Relaxed structures: R-3 Ba2BiSbO6(01-12) on Pm-3m BaSnO3(100)

1 cell of Ba2BiSbO6(01-12) on 2 of BaSnO3(100), with [2-1-10] along [011]; the film is strained by −3.0% and −3.9% in the plane and +3.1% along its normal. The learned potential PET-MAD placed the film on the substrate, for up to three pairs of terminations. DFT then relaxed up to 6 Å on each side of the interface, with the rest of the substrate held and the rest of the film rigid, and the same atoms of each slab alone.

The interface (20 Ba, 5 Bi, 60 O, 5 Sb and 10 Sn atoms), relaxed in r2SCAN+rVV10:
100
Lattice="4.1233 4.1233 0 -4.1233 4.1233 0 0 0 56" pbc="T T F"
O 2.059 2.06 7.086
O 2.059 6.183 7.086
Ba -4.122 4.122 7.21
Ba 0.001 4.122 7.21
O 0 2.06 9.146
O -2.061 4.122 9.147
O 2.062 4.122 9.147
Sn -2.063 6.183 9.125
O 0 6.183 9.146
Sn 2.061 6.183 9.125
O -2.063 2.062 11.196
O 2.061 2.062 11.196
Ba -0.003 4.12 11.225
Ba 4.121 4.12 11.225
Sn -2.062 2.062 13.259
O 0 2.062 13.259
Sn 2.062 2.062 13.259
O -2.062 4.123 13.259
O 2.062 4.123 13.259
O 0 6.185 13.259
Ba 0 0 15.321
O -2.062 2.062 15.321
O 2.062 2.062 15.321
Ba 0 4.123 15.321
Sn -2.062 2.062 17.383
O 0 2.062 17.383
Sn 2.062 2.062 17.383
O -2.062 4.123 17.383
O 2.062 4.123 17.383
O 0 6.185 17.383
Ba 0 0 19.444
O -2.062 2.062 19.444
O 2.062 2.062 19.444
Ba 0 4.123 19.444
O -0.004 2.058 21.514
Sn 2.062 2.062 21.483
O -2.065 4.12 21.514
O 2.064 4.126 21.505
O 0.003 6.187 21.504
Sn 2.061 6.184 21.519
O 2.071 2.071 23.514
Ba 0 0 23.623
Ba -0.001 4.122 23.557
O 2.052 6.176 23.618
Sn 2.06 2.06 25.511
O 0.031 2.117 25.61
O 1.987 4.088 25.644
O -1.996 4.155 25.614
O -0.035 6.118 25.641
Sn 2.059 6.182 25.701
Ba -0.009 4.112 27.619
O -2.022 2.103 27.689
Bi 2.032 2.04 29.488
Sb 2.035 6.167 29.647
O 2.052 4.212 29.701
O 0.081 6.036 29.687
O -0.137 2.158 29.81
O -2.095 3.997 29.803
Ba 4.095 4.096 31.642
O 2.089 2.103 31.72
Ba -0.024 4.099 31.71
O 1.965 6.121 31.658
O 0.092 1.657 33.758
O -1.717 4.256 33.797
Sb 2.007 2.049 33.881
Bi 2.008 6.172 33.88
O 1.609 3.965 33.965
O -0.201 6.561 34.004
O 1.896 1.962 35.908
Ba -0.077 4.129 36.078
Ba 4.055 4.127 36.088
O -2.041 2.172 36.256
O 2.371 4.292 38.2
O 0.056 5.816 38.16
Bi 1.972 2.084 38.283
Sb 1.971 6.208 38.284
O -0.237 2.473 38.407
O -2.55 4 38.368
O 1.86 6.121 40.311
Ba -0.104 4.163 40.491
Ba 4.011 4.164 40.48
O 2.047 2.207 40.659
O 0.021 1.728 42.563
O -1.788 4.327 42.603
Sb 1.936 2.12 42.686
Bi 1.937 6.243 42.686
O 1.538 4.036 42.771
O -0.272 6.632 42.81
O 1.822 2.031 44.809
Ba -0.164 4.186 44.834
O -2.102 2.232 44.936
Ba 3.984 4.199 44.92
O 1.916 4.294 46.684
O -0.049 6.101 46.697
Bi 1.923 2.147 47.037
O -0.253 2.306 46.955
O -2.233 4.093 46.951
Sb 1.908 6.25 46.979
Ba -0.108 4.268 48.797
O 1.728 6.062 48.892

The strained slab of R-3 Ba2BiSbO6(01-12) alone (10 Ba, 5 Bi, 30 O and 5 Sb atoms), relaxed in r2SCAN+rVV10:
50
Lattice="4.1233 4.1233 0 -4.1233 4.1233 0 0 0 34.56" pbc="T T F"
O -1.915 2.239 6.686
Ba -0.073 4.027 6.784
Bi 2.014 2.014 8.522
O 2.051 4.195 8.607
O 0.066 5.973 8.618
Sb 2.03 6.163 8.595
O -0.133 2.193 8.866
O -2.108 3.997 8.888
O 1.926 6.06 10.629
O 2.104 2.123 10.732
Ba -0.025 4.102 10.736
Ba 4.076 4.09 10.65
O 0.086 1.656 12.755
O -1.722 4.255 12.795
Sb 2.001 2.047 12.878
Bi 2.003 6.171 12.878
O 1.604 3.963 12.963
O -0.206 6.559 13.002
O 1.891 1.961 14.906
Ba -0.082 4.127 15.075
Ba 4.049 4.126 15.086
O -2.046 2.171 15.253
O 2.366 4.29 17.198
O 0.051 5.815 17.158
Bi 1.967 2.083 17.281
Sb 1.966 6.206 17.281
O -0.242 2.471 17.405
O -2.555 3.999 17.366
O 1.855 6.12 19.308
Ba -0.109 4.161 19.489
Ba 4.006 4.163 19.478
O 2.042 2.206 19.656
O 0.015 1.727 21.561
O -1.793 4.326 21.601
Sb 1.931 2.118 21.684
Bi 1.932 6.242 21.684
O 1.533 4.034 21.768
O -0.277 6.63 21.808
O 1.817 2.03 23.807
Ba -0.169 4.184 23.832
O -2.107 2.231 23.934
Ba 3.979 4.198 23.918
O 1.91 4.293 25.681
O -0.054 6.099 25.694
O -2.239 4.091 25.949
Bi 1.918 2.145 26.034
O -0.258 2.305 25.952
Sb 1.903 6.249 25.977
Ba -0.113 4.266 27.795
O 1.723 6.06 27.889

The interface (20 Ba, 5 Bi, 60 O, 5 Sb and 10 Sn atoms), relaxed in r2SCAN+rVV10:
100
Lattice="4.1233 4.1233 0 -4.1233 4.1233 0 0 0 56" pbc="T T F"
O 2.059 2.06 7.082
O 2.059 6.183 7.082
Ba -4.122 4.122 7.207
Ba 0.001 4.122 7.207
O 0 2.06 9.143
O -2.061 4.122 9.143
O 2.062 4.122 9.143
Sn -2.063 6.183 9.121
O 0 6.183 9.143
Sn 2.061 6.183 9.121
O -2.063 2.062 11.192
O 2.061 2.062 11.192
Ba -0.003 4.12 11.221
Ba 4.121 4.12 11.221
Sn -2.062 2.062 13.255
O 0 2.062 13.255
Sn 2.062 2.062 13.255
O -2.062 4.123 13.255
O 2.062 4.123 13.255
O 0 6.185 13.255
Ba 0 0 15.317
O -2.062 2.062 15.317
O 2.062 2.062 15.317
Ba 0 4.123 15.317
Sn -2.062 2.062 17.379
O 0 2.062 17.379
Sn 2.062 2.062 17.379
O -2.062 4.123 17.379
O 2.062 4.123 17.379
O 0 6.185 17.379
Ba 0 0 19.44
O -2.062 2.062 19.44
O 2.062 2.062 19.44
Ba 0 4.123 19.44
Sn -2.062 2.062 21.515
O -0.003 2.066 21.511
Sn 2.062 2.063 21.479
O -2.06 4.121 21.51
O 2.06 4.127 21.501
O 0.003 6.182 21.5
O -2.05 6.195 23.51
Ba 0 0.001 23.553
Ba 0 4.124 23.619
O 2.052 6.178 23.615
Sn 2.061 2.062 25.507
O 0.033 1.992 25.607
O 2.12 4.091 25.637
O -2.124 4.158 25.608
O -0.034 6.257 25.643
Sn -2.061 2.064 25.697
Ba 4.114 4.117 27.615
O -2.01 2.103 27.686
Bi 2.019 2.051 29.485
Sb 2.025 6.169 29.643
O 2.163 4.217 29.691
O 0.07 6.162 29.657
O -0.147 2.057 29.834
O -2.21 3.999 29.799
Ba -0.042 4.104 31.643
O 2.08 2.108 31.716
Ba 4.082 4.093 31.703
O 1.933 6.114 31.653
O 0.081 1.666 33.753
O -1.727 4.265 33.793
Sb 1.997 2.058 33.876
Bi 1.998 6.181 33.876
O 1.599 3.973 33.96
O -0.211 6.569 33.999
O 1.886 1.971 35.903
Ba -0.087 4.137 36.073
Ba 4.044 4.136 36.083
O -2.051 2.181 36.251
O 2.361 4.3 38.196
O 0.046 5.825 38.156
Bi 1.962 2.093 38.279
Sb 1.961 6.216 38.279
O -0.247 2.482 38.402
O -2.56 4.009 38.363
O 1.85 6.13 40.306
Ba -0.114 4.171 40.486
Ba 4.001 4.173 40.476
O 2.037 2.216 40.654
O 0.01 1.737 42.559
O -1.798 4.336 42.599
Sb 1.926 2.128 42.682
Bi 1.927 6.252 42.682
O 1.528 4.044 42.766
O -0.282 6.64 42.805
O 1.825 2.042 44.803
Ba 3.972 4.222 44.835
O -2.132 2.268 44.934
Ba -0.164 4.203 44.904
O 2.065 4.31 46.694
O -0.072 6.216 46.703
O -0.273 2.181 46.913
Bi 1.904 2.146 47.031
O -2.473 4.105 46.962
Sb 1.872 6.27 46.977
Ba 3.815 4.305 48.808
O 1.874 6.083 48.897

The strained slab of R-3 Ba2BiSbO6(01-12) alone (10 Ba, 5 Bi, 30 O and 5 Sb atoms), relaxed in r2SCAN+rVV10:
50
Lattice="4.1233 4.1233 0 -4.1233 4.1233 0 0 0 34.56" pbc="T T F"
O -1.873 1.981 6.68
Ba 4.037 4.188 6.785
Bi 1.997 2.067 8.519
O 0.055 6.173 8.556
Sb 2.025 6.18 8.59
O -2.266 4.017 8.747
O 2.2 4.213 8.746
O -0.145 2.065 8.921
O 1.869 6.15 10.625
Ba -0.05 4.124 10.652
Ba 4.083 4.093 10.73
O -2.021 6.22 10.73
O 0.078 1.671 12.752
O -1.73 4.27 12.792
Sb 1.993 2.063 12.876
Bi 1.994 6.186 12.875
O 1.596 3.979 12.96
O -0.215 6.574 12.999
O 1.882 1.976 14.903
Ba -0.09 4.143 15.072
Ba 4.041 4.141 15.083
O -2.054 2.186 15.25
O 2.357 4.306 17.195
O 0.043 5.83 17.155
Bi 1.959 2.098 17.278
Sb 1.958 6.221 17.278
O -0.25 2.487 17.402
O -2.563 4.014 17.363
O 1.847 6.135 19.306
Ba -0.118 4.177 19.486
Ba 3.998 4.178 19.475
O 2.034 2.221 19.653
O 0.007 1.742 21.558
O -1.801 4.341 21.598
Sb 1.922 2.134 21.681
Bi 1.923 6.257 21.681
O 1.525 4.05 21.765
O -0.286 6.646 21.805
O 1.822 2.048 23.802
Ba 3.968 4.228 23.834
O -2.135 2.273 23.933
Ba -0.167 4.208 23.903
O 2.062 4.316 25.694
O -0.075 6.221 25.703
O -0.276 2.186 25.913
Bi 1.9 2.151 26.031
O -2.476 4.11 25.962
Sb 1.869 6.275 25.976
Ba 3.812 4.31 27.807
O 1.871 6.089 27.896

The interface (20 Ba, 5 Bi, 60 O, 5 Sb and 10 Sn atoms), relaxed in r2SCAN+rVV10:
100
Lattice="4.1233 4.1233 0 -4.1233 4.1233 0 0 0 56" pbc="T T F"
O -0.001 2.059 6.847
O -2.059 4.122 6.847
O 2.064 4.122 6.847
O -0.001 6.182 6.847
Sn 2.06 2.06 6.865
Sn 2.06 6.184 6.865
Ba -0.002 4.12 8.838
Ba -0.002 8.243 8.838
O -2.062 6.184 8.892
O 2.062 6.184 8.892
O 0.001 2.061 10.948
O -2.059 4.122 10.948
O 2.064 4.122 10.948
O 0.001 6.184 10.948
Sn -2.061 6.183 10.953
Sn 2.062 6.183 10.953
Ba 0 0 13.008
O -2.062 2.062 13.008
O 2.062 2.062 13.008
Ba 0 4.123 13.008
Sn -2.062 2.062 15.07
O 0 2.062 15.07
Sn 2.062 2.062 15.07
O -2.062 4.123 15.07
O 2.062 4.123 15.07
O 0 6.185 15.07
Ba 0 0 17.131
O -2.062 2.062 17.131
O 2.062 2.062 17.131
Ba 0 4.123 17.131
Sn -2.062 2.062 19.193
O 0 2.062 19.193
Sn 2.062 2.062 19.193
O -2.062 4.123 19.193
O 2.062 4.123 19.193
O 0 6.185 19.193
Ba 0.002 0.001 21.244
Ba 0.001 4.124 21.223
O -2.064 6.181 21.246
O -2.056 2.067 21.262
Sn -2.059 2.063 23.332
O 0.017 2.082 23.312
O -2.04 4.139 23.313
O 2.046 4.112 23.295
Sn -2.056 6.188 23.321
O -0.01 6.168 23.296
Ba 0.009 4.128 25.17
Ba 0.009 0.008 25.33
O 2.054 6.173 25.337
O 2.076 2.075 25.424
O -4.006 4.227 27.914
Ba -2.045 6.178 28.003
Bi 0.023 4.133 29.749
O 2.191 4.012 29.918
Sb -4.092 4.141 29.85
O 0.027 6.301 29.924
O 0.045 1.978 30.065
O -2.134 4.251 30.076
Ba -2.033 2.069 31.881
O 4.073 4.084 31.881
O 0.092 4.207 31.965
Ba -2.025 6.199 31.964
O 0.403 2.231 34.033
O -1.912 3.755 33.993
Bi 0.004 0.023 34.116
Sb 0.003 4.146 34.116
O 1.919 4.535 34.24
O -0.394 6.062 34.201
O -0.108 4.06 36.144
Ba -2.072 2.102 36.324
Ba 2.043 2.103 36.313
O 0.079 0.146 36.491
O 2.176 3.791 38.396
O 0.368 6.389 38.436
Sb -0.032 0.059 38.519
Bi -0.031 4.182 38.519
O -0.43 1.974 38.603
O -2.24 4.57 38.643
O 3.98 4.095 40.547
Ba -2.116 2.139 40.716
Ba 2.016 2.137 40.727
O 0.044 4.305 40.894
O 0.332 2.301 42.839
O -1.983 3.826 42.799
Bi -0.066 0.094 42.922
Sb -0.068 4.217 42.922
O 1.848 4.606 43.045
O -0.465 6.133 43.006
O -0.181 4.129 45.045
Ba 1.956 2.16 45.07
O 0.018 0.206 45.172
Ba -2.143 2.174 45.156
O 2.071 4.075 46.932
O -0.088 6.392 46.919
Sb -0.095 0.101 47.215
O -0.113 2.067 47.187
O -2.256 4.404 47.19
Bi -0.081 4.244 47.272
Ba 2.012 2.242 49.033
O 3.848 4.036 49.127
